Relaxed point defects in TiSn7O16 (Immm)

Each is one defect in a periodic cell, named by the atoms that it adds and removes. Nearby atoms may have rearranged, and its site needn't be the most stable one. Unless it was free, the lattice is the bulk crystal's, which may come from another functional.

One interstitial O atom (O65Sn28Ti4, charge -2), loosely relaxed in r2SCAN:
97
Lattice="-6.7004 6.7078 0 6.7004 6.7078 0 0 0 -12.6915" pbc="T T T"
O -1.335 3.334 -12.676
O 1.289 3.407 -12.678
O -1.986 6.712 -12.679
Ti 0.016 6.719 -12.653
O 4.715 6.701 -12.668
O -1.317 10.055 -12.678
Ti 0.049 13.356 -12.67
O 0.318 1.242 -11.459
O 0.086 5.439 -11.25
O 0.005 7.976 -11.161
Sn -0.084 3.31 -11.052
O 3.33 4.644 -11.114
O -3.428 4.663 -11.132
Sn -3.388 6.707 -11.128
Sn 3.337 6.695 -11.11
O -3.379 8.753 -11.107
O 3.329 8.758 -11.101
Sn 0.029 10.07 -11.091
O -0.002 12.151 -11.127
O -1.015 2.042 -9.647
Sn -0.071 0.186 -9.537
Sn -3.209 3.374 -9.503
O 1.31 3.399 -9.526
Sn 3.35 3.36 -9.493
O -1.351 4.282 -9.472
O 4.597 6.436 -9.502
Sn -0.057 6.599 -9.526
O -4.692 6.728 -9.529
O 2.015 6.719 -9.525
O -2.091 6.851 -9.515
O -1.303 10.039 -9.519
O 1.362 10.051 -9.513
Sn -0.101 3.309 -8.013
O 0.007 8.008 -7.953
O 0.013 12.125 -7.964
O 0.185 5.404 -7.857
Sn -3.402 6.72 -7.924
Sn 3.321 6.696 -7.929
O 3.393 8.786 -7.878
Sn 0.025 10.072 -7.934
O -3.433 4.64 -7.808
O 3.327 4.619 -7.834
O -3.372 8.787 -7.849
O 0.272 1.29 -7.749
O -1.355 3.35 -6.37
Ti -3.364 3.37 -6.367
Ti 3.282 3.355 -6.361
O -2.019 6.701 -6.373
O 4.678 6.7 -6.362
O -1.337 10.059 -6.357
O 1.347 3.374 -6.348
O -4.628 6.635 -6.29
Sn 0.027 6.72 -6.342
O 2.07 6.756 -6.317
O 1.352 10.036 -6.33
Sn 0.025 13.353 -6.318
Sn 0.002 3.336 -4.799
O -3.312 4.615 -4.83
O 3.362 4.631 -4.829
Sn -3.298 6.694 -4.771
Sn 3.393 6.704 -4.767
O -3.345 8.769 -4.839
O 3.372 8.771 -4.837
Sn -0.018 10.034 -4.781
O 0.013 1.284 -4.732
O 0.007 5.393 -4.743
O 0.009 7.992 -4.73
O 0.001 12.081 -4.719
O -1.288 3.332 -3.179
O 1.303 3.355 -3.179
O -4.608 6.685 -3.184
O -2.008 6.707 -3.176
O 2.083 6.694 -3.169
O 4.681 6.705 -3.169
Sn -3.36 10.044 -3.214
O -1.317 10.021 -3.181
O 1.304 10.033 -3.184
Sn 3.359 10.031 -3.217
Sn -6.659 6.704 -3.129
Sn 0.042 6.68 -3.126
Sn 0.006 3.333 -1.559
O -3.307 4.631 -1.629
O 3.369 4.645 -1.607
Sn -3.302 6.683 -1.582
Sn 3.392 6.695 -1.56
O -3.36 8.741 -1.601
O 3.356 8.743 -1.603
Sn -0.018 10.042 -1.584
O 0.005 12.093 -1.567
O 0.026 1.266 -1.531
O -0.004 5.416 -1.509
O 0.011 7.981 -1.524
O -4.642 6.577 -0.067
Sn 3.322 3.344 -0.002
O 2.026 6.727 -0.018
O 1.297 10.056 -0.016
Sn 3.326 10.059 -0.011

One interstitial O atom (O65Sn28Ti4), loosely relaxed in r2SCAN:
97
Lattice="-6.7004 6.7078 0 6.7004 6.7078 0 0 0 -12.6915" pbc="T T T"
O 1.313 3.365 -12.672
Sn -3.346 10.047 -12.675
O -1.308 10.055 -12.685
O -4.845 7.301 -12.234
O -0.002 5.453 -11.184
O 0.001 7.998 -11.185
O 0.024 12.163 -11.185
O -0.227 1.328 -11.114
Sn -0.023 3.369 -11.108
O -3.364 4.711 -11.108
O 3.346 4.688 -11.101
Sn 3.388 6.739 -11.115
O 3.354 8.793 -11.103
Sn 0.009 10.084 -11.119
Sn -3.223 6.752 -11.034
O -3.228 8.804 -11.031
Sn 0.023 0.032 -9.551
Sn -3.342 3.39 -9.496
O -1.303 3.444 -9.5
O 1.313 3.353 -9.529
Sn 3.368 3.413 -9.469
O -4.614 6.747 -9.495
O -1.983 6.708 -9.451
Sn 0.054 6.724 -9.542
O 2.08 6.737 -9.525
O 4.665 6.676 -9.503
O -1.278 10.111 -9.509
O 1.319 10.075 -9.529
O 0.006 1.329 -7.94
Sn 0.021 3.375 -7.916
O -3.345 4.658 -7.853
O 0.062 5.421 -7.94
Sn -3.336 6.738 -7.901
Sn 3.376 6.733 -7.919
O 0.037 8.035 -7.943
O 3.373 8.804 -7.873
Sn 0.023 10.087 -7.918
O 0.037 12.135 -7.948
O 3.354 4.658 -7.837
O -3.323 8.81 -7.849
Ti -3.332 3.375 -6.362
O 1.371 10.081 -6.352
O -1.328 3.371 -6.348
O 1.371 3.358 -6.346
Sn -6.683 6.723 -6.349
O -4.649 6.721 -6.349
O -2.006 6.719 -6.349
Sn 0.035 6.722 -6.348
O 2.069 6.72 -6.347
O 4.688 6.719 -6.349
Ti -3.332 10.068 -6.335
O -1.327 10.072 -6.347
O 3.356 8.781 -4.861
Sn 0.026 3.355 -4.779
O -3.324 4.629 -4.847
O 3.372 4.635 -4.824
O 0.042 5.407 -4.755
Sn -3.334 6.703 -4.797
Sn 3.379 6.708 -4.777
O 0.062 8.021 -4.755
O -3.342 8.783 -4.844
Sn 0.025 10.069 -4.78
O 0.013 12.115 -4.758
O 0.038 1.306 -4.746
O -1.275 3.333 -3.188
O 1.321 3.361 -3.166
O -4.609 6.694 -3.203
O -1.979 6.727 -3.247
Sn 0.058 6.713 -3.154
O 2.083 6.702 -3.171
O 4.67 6.758 -3.194
Sn -3.339 10.048 -3.2
O -1.301 9.999 -3.197
Sn 3.372 10.023 -3.227
O 1.316 10.084 -3.167
Sn -6.671 6.701 -3.144
O -3.232 4.631 -1.665
Sn -3.217 6.682 -1.663
Sn 0.01 3.359 -1.576
O 3.355 4.642 -1.593
Sn 3.393 6.694 -1.581
O -3.358 8.724 -1.588
O 3.351 8.747 -1.595
Sn -0.021 10.074 -1.588
O -0.223 12.114 -1.581
O 0.021 1.279 -1.511
O 0.002 5.442 -1.512
O -0.004 7.987 -1.512
O -4.843 6.147 -0.464
Sn -3.346 3.387 -0.021
O -1.309 3.388 -0.011
O -2.046 6.717 -0.001
Ti 0.069 6.723 -0.002
O 2.014 6.719 -0.004
O 4.696 6.718 -0.001
Ti 6.679 6.722 -0.002
O 1.313 10.073 -0.023

One interstitial O atom (O65Sn28Ti4, charge -1, atomic moments summing to 0.9 μB), loosely relaxed in r2SCAN:
97
Lattice="-6.7004 6.7078 0 6.7004 6.7078 0 0 0 -12.6915" pbc="T T T"
O -1.284 3.37 -12.687
O -4.701 6.702 -12.678
Ti -0.003 6.681 -12.682
O 1.33 10.043 -12.686
O -0.255 1.207 -11.333
O -0.026 5.422 -11.206
O -0.002 7.966 -11.184
O -3.083 8.713 -11.177
O 0.011 12.122 -11.172
Sn 0.065 3.323 -11.098
O -3.306 4.627 -11.102
O 3.33 4.615 -11.109
Sn -3.314 6.682 -11.135
Sn 3.369 6.669 -11.13
O 3.363 8.722 -11.106
Sn -0.02 10.045 -11.112
O 1.41 2.211 -9.957
Sn 0.045 0.105 -9.581
O -1.269 3.308 -9.526
Sn 3.26 3.277 -9.523
O -4.622 6.534 -9.534
O -2.034 6.702 -9.523
Sn 0.017 6.677 -9.535
O 2.063 6.741 -9.517
O 4.673 6.701 -9.529
O 1.308 10.047 -9.529
Sn 3.362 10.031 -9.5
O -1.333 10.06 -9.521
O 1.309 4.141 -9.29
O 0.013 8.038 -7.95
O -0.007 12.145 -7.975
O -0.036 1.335 -7.907
Sn -0.013 3.403 -7.895
O -3.312 4.604 -7.86
O -0.199 5.463 -7.872
Sn -3.328 6.679 -7.927
Sn 3.38 6.688 -7.932
O -3.365 8.759 -7.858
O 3.366 8.768 -7.856
Sn -0.018 10.094 -7.94
O 3.453 4.61 -7.831
Ti 3.365 3.373 -6.378
O -4.666 6.677 -6.365
O 2.032 6.68 -6.372
O 1.351 10.076 -6.364
Ti 3.351 10.054 -6.353
Sn -0.004 13.409 -6.357
O -1.353 3.348 -6.319
O 1.355 3.381 -6.345
O -2.058 6.743 -6.321
O 4.659 6.703 -6.335
Sn -0.016 6.755 -6.333
O -1.335 10.047 -6.34
O 0.009 1.302 -4.755
Sn 0.016 3.356 -4.773
O -3.354 4.621 -4.839
O 3.355 4.619 -4.842
Sn -3.375 6.704 -4.771
Sn 3.329 6.691 -4.781
O -3.36 8.769 -4.843
O 3.336 8.765 -4.847
Sn 0.016 10.066 -4.784
O 0.001 12.11 -4.756
O -0.002 5.41 -4.748
O 0.013 8.018 -4.728
O -1.293 3.344 -3.176
O 1.309 3.332 -3.174
O -4.666 6.695 -3.176
O -2.062 6.681 -3.177
O 2.032 6.698 -3.185
O 4.634 6.695 -3.19
Sn 6.681 6.709 -3.151
Sn -3.338 10.028 -3.226
O -1.286 10.048 -3.184
O 1.324 10.043 -3.189
Sn 3.367 10.038 -3.213
Sn -0.019 6.688 -3.133
Sn 0.011 3.322 -1.569
O -3.36 4.63 -1.606
O 3.334 4.625 -1.633
Sn -3.369 6.678 -1.574
Sn 3.325 6.673 -1.586
O -3.328 8.725 -1.62
O 3.365 8.729 -1.604
Sn 0.035 10.042 -1.59
O 0.015 12.108 -1.561
O -0.019 1.256 -1.523
O 0.023 5.404 -1.518
O 0.001 7.974 -1.517
Sn -3.322 3.325 -0.002
O 1.345 3.316 -0.01
O -1.994 6.644 -0.04
O 4.662 6.586 -0.046
O 1.995 6.687 -0.001
Sn -3.311 10.036 -0.028
O -1.278 10.103 -0.037
Ti -0.03 13.341 -0.005
